Relaxed structures from a DFT study of Al on Si's site next to Te on Si's site in Si (Fd-3m)

They can include metastable forms, forms that only their symmetry keeps from distorting, and reference structures, such as a clean host or a free molecule. Many lattices were held, and may come from another functional. Learned potentials proposed many of the starting structures, and made any amorphous part.

A supercell with the defect (1 Al, 214 Si and 1 Te atoms, charge +1), relaxed in r2SCAN:
216
Lattice="16.3327 0 0 0 0 16.3327 0 -16.3327 0" pbc="T T T"
Si 0.68 -15.649 0.678
Si 6.133 -15.648 0.685
Si 11.568 -15.65 0.679
Si 3.405 -12.926 0.681
Si 8.848 -12.928 0.68
Si 14.288 -12.929 0.679
Si 0.68 -10.202 0.686
Si 6.126 -10.208 0.681
Si 11.567 -10.21 0.68
Si 3.404 -7.487 0.682
Si 8.846 -7.487 0.681
Si 14.287 -7.495 0.686
Si 0.68 -4.768 0.681
Si 6.125 -4.766 0.682
Si 11.565 -4.766 0.682
Si 3.406 -2.042 0.681
Si 8.842 -2.042 0.685
Si 14.288 -2.041 0.679
Si 4.769 -14.285 2.038
Si 10.209 -14.288 2.038
Si 15.652 -14.288 2.038
Si 2.046 -11.563 2.038
Si 7.488 -11.567 2.04
Si 12.928 -11.569 2.039
Si 4.766 -8.846 2.041
Si 10.207 -8.848 2.04
Si 15.649 -8.849 2.04
Si 2.042 -6.126 2.04
Si 7.486 -6.126 2.041
Si 12.925 -6.129 2.038
Si 4.766 -3.402 2.039
Si 10.204 -3.405 2.039
Si 15.649 -3.405 2.034
Si 2.045 -0.676 2.034
Si 7.489 -0.677 2.038
Si 12.928 -0.68 2.038
Si 3.406 -15.648 3.393
Si 8.843 -15.648 3.394
Si 14.284 -15.645 3.397
Si 0.676 -12.919 3.393
Si 6.126 -12.927 3.402
Si 11.567 -12.928 3.4
Si 3.404 -10.206 3.402
Si 8.847 -10.208 3.402
Si 14.287 -10.204 3.395
Si 0.684 -7.497 3.392
Si 6.126 -7.487 3.402
Si 11.566 -7.487 3.402
Si 3.408 -4.769 3.398
Si 8.846 -4.766 3.402
Si 14.288 -4.766 3.394
Si 0.679 -2.04 3.386
Si 6.137 -2.045 3.391
Si 11.559 -2.038 3.393
Si 2.052 -14.272 4.745
Si 15.641 -6.149 4.739
Si 2.04 -3.399 4.744
Si 12.913 -3.412 4.746
Si 4.791 -0.667 4.737
Si 10.194 -0.678 4.75
Si 15.653 -0.681 4.744
Si 7.49 -14.285 4.758
Si 12.926 -14.286 4.761
Si 4.767 -11.565 4.76
Si 10.208 -11.567 4.761
Si 15.65 -11.555 4.75
Si 2.042 -8.849 4.762
Si 7.486 -8.846 4.762
Si 12.925 -8.85 4.759
Si 4.765 -6.126 4.762
Si 10.205 -6.127 4.761
Si 7.488 -3.402 4.762
Si 0.65 -15.609 6.091
Si 6.135 -15.648 6.122
Si 11.545 -15.649 6.103
Si 3.403 -12.921 6.124
Si 8.846 -12.926 6.123
Si 14.288 -12.907 6.104
Si 0.68 -10.208 6.122
Si 6.125 -10.206 6.123
Si 11.566 -10.207 6.123
Si 3.408 -7.491 6.12
Si 8.845 -7.487 6.123
Si 14.288 -7.496 6.123
Si 0.701 -4.809 6.079
Si 6.13 -4.769 6.12
Si 11.56 -4.764 6.125
Si 3.45 -2.061 6.077
Si 8.847 -2.042 6.121
Si 14.249 -2.012 6.092
Si 15.513 -3.553 7.34
Si 2.194 -0.539 7.334
Si 4.783 -14.272 7.475
Si 10.205 -14.285 7.484
Si 15.637 -14.252 7.472
Si 2.041 -11.565 7.486
Si 7.489 -11.563 7.481
Si 12.925 -11.565 7.484
Si 15.648 -8.854 7.483
Si 4.765 -8.849 7.486
Si 10.203 -8.849 7.482
Si 2.039 -6.145 7.489
Si 7.488 -6.126 7.485
Si 12.913 -6.143 7.476
Si 4.784 -3.399 7.488
Si 10.204 -3.402 7.486
Si 7.494 -0.676 7.483
Si 12.891 -0.665 7.471
Si 8.849 -15.648 8.848
Si 14.224 -15.587 8.774
Si 0.679 -12.921 8.849
Si 11.547 -12.909 8.848
Si 3.406 -10.208 8.847
Si 8.841 -10.202 8.847
Si 14.287 -10.211 8.848
Si 0.679 -7.503 8.849
Si 6.135 -7.497 8.844
Si 3.448 -4.809 8.827
Si 8.846 -4.768 8.847
Te 0.7 -2.057 8.827
Si 6.141 -2.04 8.848
Si 11.56 -2.041 8.848
Si 3.437 -15.609 8.877
Si 6.135 -12.919 8.851
Si 11.558 -7.496 8.852
Si 14.248 -4.798 8.881
Si 2.055 -14.252 10.223
Si 7.49 -14.288 10.208
Si 12.905 -14.266 10.194
Si 4.777 -11.555 10.21
Si 10.195 -11.556 10.209
Si 15.649 -11.567 10.211
Si 2.044 -8.854 10.212
Si 12.927 -8.852 10.209
Si 7.488 -8.849 10.211
Si 4.788 -6.149 10.22
Si 10.193 -6.138 10.21
Si 15.651 -6.146 10.209
Si 7.493 -3.405 10.212
Si 12.889 -3.418 10.224
Si 4.783 -0.681 10.207
Si 10.206 -0.677 10.211
Si 2.187 -3.552 10.347
Al 15.479 -0.509 10.381
Si 11.575 -15.654 11.567
Si 0.754 -15.588 11.636
Si 6.131 -15.645 11.577
Si 3.424 -12.907 11.572
Si 8.849 -12.929 11.572
Si 14.293 -12.937 11.568
Si 0.679 -10.211 11.573
Si 6.133 -10.204 11.573
Si 11.567 -10.211 11.573
Si 3.405 -7.496 11.573
Si 8.842 -7.495 11.573
Si 14.282 -7.494 11.578
Si 0.647 -4.798 11.613
Si 6.134 -4.766 11.572
Si 11.544 -4.786 11.574
Si 14.225 -2.118 11.635
Si 3.435 -2.012 11.611
Si 8.849 -2.041 11.573
Si 4.766 -14.286 12.934
Si 10.213 -14.293 12.927
Si 2.044 -11.565 12.935
Si 7.489 -11.569 12.932
Si 12.932 -11.574 12.928
Si 4.769 -8.85 12.935
Si 15.651 -8.852 12.934
Si 10.208 -8.85 12.933
Si 2.052 -6.143 12.948
Si 7.489 -6.129 12.935
Si 12.925 -6.128 12.935
Si 4.782 -3.412 12.947
Si 10.204 -3.404 12.936
Si 7.49 -0.679 12.932
Si 15.666 -14.266 12.955
Si 15.636 -3.418 12.971
Si 2.057 -0.665 12.969
Si 12.906 -0.694 12.954
Si 14.293 -15.654 14.285
Si 3.424 -15.649 14.315
Si 8.849 -15.649 14.292
Si 0.679 -12.909 14.313
Si 6.128 -12.928 14.294
Si 11.57 -12.932 14.29
Si 3.404 -10.207 14.295
Si 8.848 -10.21 14.293
Si 14.287 -10.211 14.293
Si 0.675 -7.496 14.302
Si 6.125 -7.487 14.294
Si 11.565 -7.49 14.295
Si 3.403 -4.765 14.3
Si 8.846 -4.766 14.295
Si 14.286 -4.786 14.316
Si 0.679 -2.041 14.301
Si 6.134 -2.038 14.301
Si 11.548 -2.041 14.312
Si 12.933 -14.293 15.647
Si 2.044 -14.285 15.656
Si 7.489 -14.288 15.651
Si 4.766 -11.567 15.652
Si 10.21 -11.57 15.651
Si 15.651 -11.556 15.665
Si 2.045 -8.849 15.657
Si 7.488 -8.848 15.653
Si 12.928 -8.85 15.652
Si 4.767 -6.127 15.655
Si 10.207 -6.126 15.653
Si 15.65 -6.138 15.667
Si 2.041 -3.402 15.656
Si 7.489 -3.405 15.657
Si 12.925 -3.404 15.656
Si 4.778 -0.678 15.666
Si 10.196 -0.679 15.664
Si 15.649 -0.677 15.654

A supercell with the defect (215 Si and 1 Te atoms, charge +2), relaxed in r2SCAN:
216
Lattice="16.3327 0 0 0 0 16.3327 0 -16.3327 0" pbc="T T T"
Si 11.565 -15.653 0.685
Si 0.684 -15.649 0.688
Si 6.128 -15.65 0.685
Si 3.407 -12.926 0.684
Si 8.846 -12.929 0.682
Si 14.29 -12.927 0.684
Si 0.683 -10.204 0.685
Si 6.125 -10.207 0.682
Si 11.566 -10.208 0.682
Si 3.404 -7.487 0.682
Si 8.845 -7.488 0.683
Si 14.286 -7.491 0.686
Si 0.68 -4.768 0.685
Si 6.124 -4.767 0.682
Si 11.563 -4.77 0.686
Si 3.405 -2.043 0.684
Si 8.841 -2.046 0.686
Si 14.286 -2.046 0.69
Si 4.767 -14.288 2.041
Si 10.206 -14.289 2.041
Si 15.652 -14.287 2.041
Si 2.045 -11.565 2.041
Si 7.486 -11.567 2.041
Si 12.928 -11.567 2.041
Si 4.766 -8.846 2.041
Si 10.206 -8.847 2.042
Si 15.653 -8.847 2.042
Si 2.044 -6.127 2.041
Si 7.486 -6.126 2.042
Si 12.927 -6.128 2.043
Si 4.766 -3.405 2.041
Si 10.205 -3.405 2.043
Si 15.652 -3.407 2.042
Si 2.046 -0.68 2.041
Si 7.486 -0.68 2.042
Si 12.926 -0.681 2.042
Si 3.406 -15.652 3.398
Si 8.843 -15.65 3.399
Si 14.287 -15.649 3.395
Si 0.681 -12.926 3.398
Si 6.126 -12.928 3.402
Si 11.564 -12.926 3.399
Si 3.405 -10.207 3.402
Si 8.845 -10.207 3.402
Si 14.287 -10.204 3.399
Si 0.683 -7.49 3.399
Si 6.125 -7.487 3.402
Si 11.566 -7.488 3.403
Si 3.406 -4.768 3.399
Si 8.845 -4.767 3.403
Si 14.29 -4.768 3.4
Si 0.684 -2.045 3.395
Si 6.128 -2.045 3.399
Si 11.565 -2.043 3.4
Si 15.653 -0.68 4.745
Si 2.051 -14.282 4.754
Si 7.487 -14.288 4.76
Si 12.928 -14.289 4.754
Si 4.767 -11.565 4.76
Si 10.207 -11.567 4.762
Si 15.658 -11.558 4.753
Si 2.045 -8.846 4.76
Si 7.486 -8.846 4.762
Si 12.928 -8.846 4.761
Si 4.766 -6.126 4.762
Si 10.206 -6.127 4.762
Si 15.648 -6.135 4.754
Si 2.044 -3.405 4.754
Si 7.486 -3.405 4.761
Si 12.923 -3.41 4.756
Si 4.774 -0.675 4.753
Si 10.198 -0.684 4.754
Si 0.68 -15.652 6.099
Si 6.129 -15.652 6.121
Si 11.548 -15.64 6.104
Si 3.406 -12.926 6.121
Si 8.843 -12.926 6.121
Si 14.278 -12.909 6.104
Si 0.681 -10.204 6.121
Si 6.126 -10.207 6.123
Si 11.564 -10.205 6.121
Si 3.407 -7.489 6.121
Si 8.846 -7.487 6.123
Si 14.29 -7.49 6.122
Si 0.693 -4.784 6.105
Si 6.128 -4.768 6.121
Si 11.566 -4.767 6.123
Si 3.423 -2.054 6.104
Si 8.843 -2.043 6.122
Si 14.293 -2.04 6.102
Si 15.684 -14.249 7.444
Si 15.624 -3.443 7.446
Si 12.889 -0.708 7.446
Si 2.084 -0.649 7.444
Si 4.774 -14.282 7.477
Si 10.199 -14.289 7.484
Si 2.051 -11.559 7.477
Si 7.487 -11.565 7.483
Si 12.928 -11.559 7.483
Si 4.767 -8.846 7.483
Si 10.206 -8.847 7.483
Si 15.653 -8.846 7.482
Si 2.044 -6.134 7.483
Si 7.486 -6.127 7.483
Si 12.923 -6.133 7.479
Si 4.774 -3.405 7.483
Si 10.2 -3.41 7.479
Si 7.486 -0.68 7.482
Si 14.141 -15.498 8.693
Si 0.834 -2.191 8.694
Si 3.429 -15.652 8.847
Si 8.839 -15.649 8.844
Si 0.68 -12.904 8.847
Si 6.129 -12.926 8.846
Si 11.548 -12.91 8.835
Si 3.407 -10.204 8.847
Si 8.843 -10.204 8.845
Si 14.287 -10.201 8.844
Si 0.684 -7.494 8.844
Si 6.128 -7.49 8.845
Si 11.565 -7.49 8.847
Si 3.423 -4.784 8.835
Si 8.843 -4.768 8.847
Si 14.292 -4.788 8.85
Si 6.132 -2.045 8.844
Si 11.544 -2.041 8.85
Si 7.486 -14.287 10.208
Si 12.889 -14.251 10.236
Si 2.084 -14.249 10.176
Si 4.774 -11.558 10.203
Si 10.198 -11.559 10.212
Si 15.653 -11.55 10.208
Si 2.046 -8.847 10.208
Si 7.486 -8.847 10.207
Si 12.926 -8.847 10.208
Si 4.774 -6.135 10.212
Si 10.197 -6.136 10.204
Si 15.652 -6.144 10.209
Si 2.082 -3.443 10.236
Si 7.485 -3.407 10.208
Si 12.887 -3.446 10.181
Si 4.782 -0.68 10.208
Si 10.189 -0.681 10.209
Te 15.648 -0.684 10.212
Si 11.544 -15.655 11.568
Si 6.132 -15.649 11.573
Si 3.423 -12.909 11.582
Si 8.843 -12.927 11.57
Si 14.292 -12.907 11.568
Si 0.684 -10.201 11.573
Si 6.128 -10.204 11.573
Si 11.565 -10.206 11.57
Si 3.405 -7.49 11.57
Si 8.841 -7.491 11.574
Si 14.287 -7.495 11.574
Si 0.678 -4.788 11.568
Si 6.127 -4.768 11.57
Si 11.545 -4.787 11.584
Si 3.426 -2.04 11.568
Si 8.838 -2.046 11.574
Si 0.834 -15.499 11.719
Si 14.134 -2.199 11.727
Si 4.774 -14.289 12.932
Si 10.2 -14.284 12.937
Si 2.044 -11.559 12.932
Si 7.486 -11.567 12.933
Si 12.923 -11.561 12.937
Si 4.766 -8.846 12.932
Si 10.205 -8.848 12.933
Si 15.652 -8.847 12.935
Si 2.049 -6.133 12.937
Si 7.485 -6.128 12.933
Si 12.926 -6.136 12.934
Si 4.771 -3.41 12.937
Si 10.197 -3.406 12.934
Si 7.485 -0.681 12.935
Si 15.624 -14.251 12.971
Si 15.679 -3.446 12.973
Si 2.082 -0.708 12.971
Si 12.887 -0.653 12.973
Si 8.843 -15.652 14.295
Si 14.292 -15.655 14.316
Si 3.423 -15.64 14.312
Si 0.693 -12.91 14.312
Si 6.128 -12.926 14.296
Si 11.566 -12.928 14.294
Si 3.406 -10.204 14.296
Si 8.845 -10.208 14.294
Si 14.29 -10.205 14.295
Si 0.68 -7.49 14.295
Si 6.125 -7.487 14.294
Si 11.563 -7.491 14.297
Si 3.405 -4.767 14.294
Si 8.841 -4.77 14.297
Si 14.276 -4.787 14.315
Si 11.545 -2.057 14.315
Si 0.678 -2.041 14.316
Si 6.127 -2.043 14.295
Si 2.044 -14.289 15.662
Si 7.486 -14.289 15.655
Si 12.923 -14.284 15.66
Si 4.766 -11.567 15.654
Si 10.206 -11.567 15.655
Si 15.648 -11.559 15.662
Si 2.044 -8.847 15.655
Si 7.486 -8.847 15.654
Si 12.927 -8.848 15.655
Si 4.766 -6.127 15.655
Si 10.205 -6.127 15.655
Si 15.656 -6.136 15.664
Si 2.049 -3.41 15.66
Si 7.485 -3.405 15.655
Si 12.926 -3.406 15.664
Si 4.774 -0.685 15.662
Si 10.197 -0.677 15.664
Si 15.652 -0.681 15.672
